Relaxed structures from a DFT study of BI3 adsorbed on Mo(110)

They can include metastable forms and reference structures, such as a clean host or a free molecule. Learned potentials proposed many of the starting structures, and made any amorphous part.

A slab (BI3Mo64), relaxed in rev-vdW-DF2 with the first 32 atoms held:
68
Lattice="10.9074 0 0 -3.6358 10.2836 0 0 0 25" pbc="T T F"
Mo 0 0 6
Mo 2.727 0 6
Mo 5.454 0 6
Mo 8.181 0 6
Mo -0.909 2.571 6
Mo 1.818 2.571 6
Mo 4.545 2.571 6
Mo 7.272 2.571 6
Mo -1.818 5.142 6
Mo 0.909 5.142 6
Mo 3.636 5.142 6
Mo 6.363 5.142 6
Mo -2.727 7.713 6
Mo 0 7.713 6
Mo 2.727 7.713 6
Mo 5.454 7.713 6
Mo 0.909 1.285 8.226
Mo 3.636 1.285 8.226
Mo 6.363 1.285 8.226
Mo 9.089 1.285 8.226
Mo 0 3.856 8.226
Mo 2.727 3.856 8.226
Mo 5.454 3.856 8.226
Mo 8.181 3.856 8.226
Mo -0.909 6.427 8.226
Mo 1.818 6.427 8.226
Mo 4.545 6.427 8.226
Mo 7.272 6.427 8.226
Mo -1.818 8.998 8.226
Mo 0.909 8.998 8.226
Mo 3.636 8.998 8.226
Mo 6.363 8.998 8.226
Mo 2.71 0.012 10.411
Mo 4.52 2.536 10.422
Mo 0.913 5.167 10.421
Mo -2.703 7.748 10.423
Mo 4.522 10.271 10.421
Mo -0.006 0.023 10.468
Mo 1.794 2.568 10.468
Mo 7.251 2.57 10.505
Mo 9.981 2.583 10.461
Mo 3.653 5.118 10.485
Mo 6.363 5.142 10.474
Mo -1.824 5.162 10.505
Mo 0.014 7.718 10.475
Mo 2.747 7.698 10.451
Mo 5.481 7.704 10.485
Mo 1.817 10.269 10.475
Mo 3.572 1.26 12.61
Mo 9.055 1.32 12.643
Mo -0.043 3.878 12.643
Mo 2.612 3.902 12.583
Mo 8.097 3.916 12.613
Mo 1.875 6.426 12.62
Mo 4.587 6.398 12.628
Mo 3.656 8.946 12.621
Mo 0.94 8.976 12.57
Mo -1.816 9.066 12.61
Mo 6.281 9.091 12.583
Mo 6.483 1.13 12.677
Mo 0.982 1.234 12.665
Mo 5.236 3.549 12.677
Mo -0.722 6.365 12.677
Mo 7.489 6.735 12.678
B 6.335 5.161 13.328
I -0.433 2.235 14.934
I 5.041 1.899 14.97
I -1.926 7.468 14.971

A slab (BI3Mo64), relaxed in rev-vdW-DF2 with the first 32 atoms held:
68
Lattice="10.9074 0 0 -3.6358 10.2836 0 0 0 25" pbc="T T F"
Mo 0 0 6
Mo 2.727 0 6
Mo 5.454 0 6
Mo 8.181 0 6
Mo -0.909 2.571 6
Mo 1.818 2.571 6
Mo 4.545 2.571 6
Mo 7.272 2.571 6
Mo -1.818 5.142 6
Mo 0.909 5.142 6
Mo 3.636 5.142 6
Mo 6.363 5.142 6
Mo -2.727 7.713 6
Mo 0 7.713 6
Mo 2.727 7.713 6
Mo 5.454 7.713 6
Mo 0.909 1.285 8.226
Mo 3.636 1.285 8.226
Mo 6.363 1.285 8.226
Mo 9.089 1.285 8.226
Mo 0 3.856 8.226
Mo 2.727 3.856 8.226
Mo 5.454 3.856 8.226
Mo 8.181 3.856 8.226
Mo -0.909 6.427 8.226
Mo 1.818 6.427 8.226
Mo 4.545 6.427 8.226
Mo 7.272 6.427 8.226
Mo -1.818 8.998 8.226
Mo 0.909 8.998 8.226
Mo 3.636 8.998 8.226
Mo 6.363 8.998 8.226
Mo -0.909 2.573 10.449
Mo 5.454 7.711 10.449
Mo 2.727 0.003 10.466
Mo 10.903 0.003 10.452
Mo 1.816 2.574 10.459
Mo 4.537 2.57 10.466
Mo 7.269 2.572 10.465
Mo 0.902 5.146 10.469
Mo 3.643 5.138 10.469
Mo 6.357 5.13 10.466
Mo -1.812 5.153 10.466
Mo -2.724 7.711 10.465
Mo 0.007 7.714 10.466
Mo 2.728 7.71 10.459
Mo 1.818 10.281 10.466
Mo 4.549 10.281 10.452
Mo 6.344 1.243 12.567
Mo 0.902 1.303 12.602
Mo 3.626 1.294 12.609
Mo 9.104 1.25 12.608
Mo 0.002 3.84 12.61
Mo 8.215 3.779 12.599
Mo 2.743 3.853 12.608
Mo 1.803 6.431 12.608
Mo 4.543 6.444 12.61
Mo 7.236 6.505 12.599
Mo -1.8 9.042 12.567
Mo 0.92 8.989 12.609
Mo 3.643 8.981 12.603
Mo 6.349 9.034 12.608
Mo 5.417 3.896 12.665
Mo -0.871 6.387 12.666
I 6.99 3.41 15.122
I -2.429 6.875 15.116
B 7.744 5.139 16.288
I 7.763 5.13 18.401

A slab (BI3Mo64), relaxed in rev-vdW-DF2 with the first 32 atoms held:
68
Lattice="10.9074 0 0 -3.6358 10.2836 0 0 0 25" pbc="T T F"
Mo 0 0 6
Mo 2.727 0 6
Mo 5.454 0 6
Mo 8.181 0 6
Mo -0.909 2.571 6
Mo 1.818 2.571 6
Mo 4.545 2.571 6
Mo 7.272 2.571 6
Mo -1.818 5.142 6
Mo 0.909 5.142 6
Mo 3.636 5.142 6
Mo 6.363 5.142 6
Mo -2.727 7.713 6
Mo 0 7.713 6
Mo 2.727 7.713 6
Mo 5.454 7.713 6
Mo 0.909 1.285 8.226
Mo 3.636 1.285 8.226
Mo 6.363 1.285 8.226
Mo 9.089 1.285 8.226
Mo 0 3.856 8.226
Mo 2.727 3.856 8.226
Mo 5.454 3.856 8.226
Mo 8.181 3.856 8.226
Mo -0.909 6.427 8.226
Mo 1.818 6.427 8.226
Mo 4.545 6.427 8.226
Mo 7.272 6.427 8.226
Mo -1.818 8.998 8.226
Mo 0.909 8.998 8.226
Mo 3.636 8.998 8.226
Mo 6.363 8.998 8.226
Mo 7.301 2.608 10.418
Mo -1.808 5.145 10.422
Mo 0.902 5.113 10.425
Mo -0.03 7.674 10.418
Mo 8.154 7.695 10.431
Mo 5.458 0.005 10.511
Mo 8.173 0.034 10.466
Mo -0.89 2.568 10.455
Mo 1.849 2.552 10.472
Mo 4.583 2.58 10.481
Mo 3.629 5.147 10.462
Mo 6.355 5.16 10.466
Mo 2.703 7.719 10.491
Mo 5.422 7.731 10.468
Mo -3.628 10.274 10.461
Mo -0.901 10.269 10.496
Mo 3.667 1.235 12.63
Mo 9.227 1.246 12.612
Mo 0.023 3.838 12.601
Mo 2.723 3.852 12.607
Mo 8.254 3.904 12.604
Mo -0.959 6.353 12.573
Mo 7.244 6.465 12.587
Mo 0.671 8.657 12.626
Mo 3.589 9.049 12.639
Mo 6.356 9.001 12.608
Mo 0.865 1.331 12.669
Mo 6.61 1.623 12.656
Mo 5.353 4 12.673
Mo 1.816 6.315 12.664
Mo 4.594 6.422 12.664
Mo -1.923 8.955 12.67
B 5.452 0.011 13.135
I 2.157 0.361 14.947
I 3.253 7.313 14.939
I 6.795 3.231 14.972

A slab (BI3Mo64), relaxed in rev-vdW-DF2 with the first 32 atoms held:
68
Lattice="10.9074 0 0 -3.6358 10.2836 0 0 0 25" pbc="T T F"
Mo 0 0 6
Mo 2.727 0 6
Mo 5.454 0 6
Mo 8.181 0 6
Mo -0.909 2.571 6
Mo 1.818 2.571 6
Mo 4.545 2.571 6
Mo 7.272 2.571 6
Mo -1.818 5.142 6
Mo 0.909 5.142 6
Mo 3.636 5.142 6
Mo 6.363 5.142 6
Mo -2.727 7.713 6
Mo 0 7.713 6
Mo 2.727 7.713 6
Mo 5.454 7.713 6
Mo 0.909 1.285 8.226
Mo 3.636 1.285 8.226
Mo 6.363 1.285 8.226
Mo 9.089 1.285 8.226
Mo 0 3.856 8.226
Mo 2.727 3.856 8.226
Mo 5.454 3.856 8.226
Mo 8.181 3.856 8.226
Mo -0.909 6.427 8.226
Mo 1.818 6.427 8.226
Mo 4.545 6.427 8.226
Mo 7.272 6.427 8.226
Mo -1.818 8.998 8.226
Mo 0.909 8.998 8.226
Mo 3.636 8.998 8.226
Mo 6.363 8.998 8.226
Mo 1.819 2.57 10.446
Mo 2.72 0.006 10.469
Mo 5.451 0.002 10.457
Mo 8.179 0.001 10.466
Mo -0.9 2.566 10.471
Mo 4.537 2.576 10.469
Mo 7.272 2.571 10.459
Mo -1.816 5.141 10.455
Mo 0.917 5.135 10.471
Mo 3.639 5.146 10.456
Mo 6.365 5.141 10.464
Mo -2.725 7.711 10.464
Mo 0 7.713 10.459
Mo 2.725 7.714 10.466
Mo 5.454 7.713 10.468
Mo 7.269 10.279 10.456
Mo 3.657 1.27 12.581
Mo 6.364 1.285 12.606
Mo 9.07 1.284 12.596
Mo -0.025 3.875 12.576
Mo 5.472 3.859 12.596
Mo 8.178 3.858 12.606
Mo -0.911 6.43 12.606
Mo 1.813 6.446 12.596
Mo 4.557 6.443 12.596
Mo 7.279 6.422 12.601
Mo -1.814 8.98 12.596
Mo 0.91 8.998 12.606
Mo 3.629 9.003 12.602
Mo 6.352 8.982 12.596
Mo 0.908 1.274 12.659
Mo 2.737 3.861 12.659
I 0.672 1.093 15.45
I 2.83 4.143 15.45
B 1.721 2.64 16.541
I 1.653 2.687 18.657
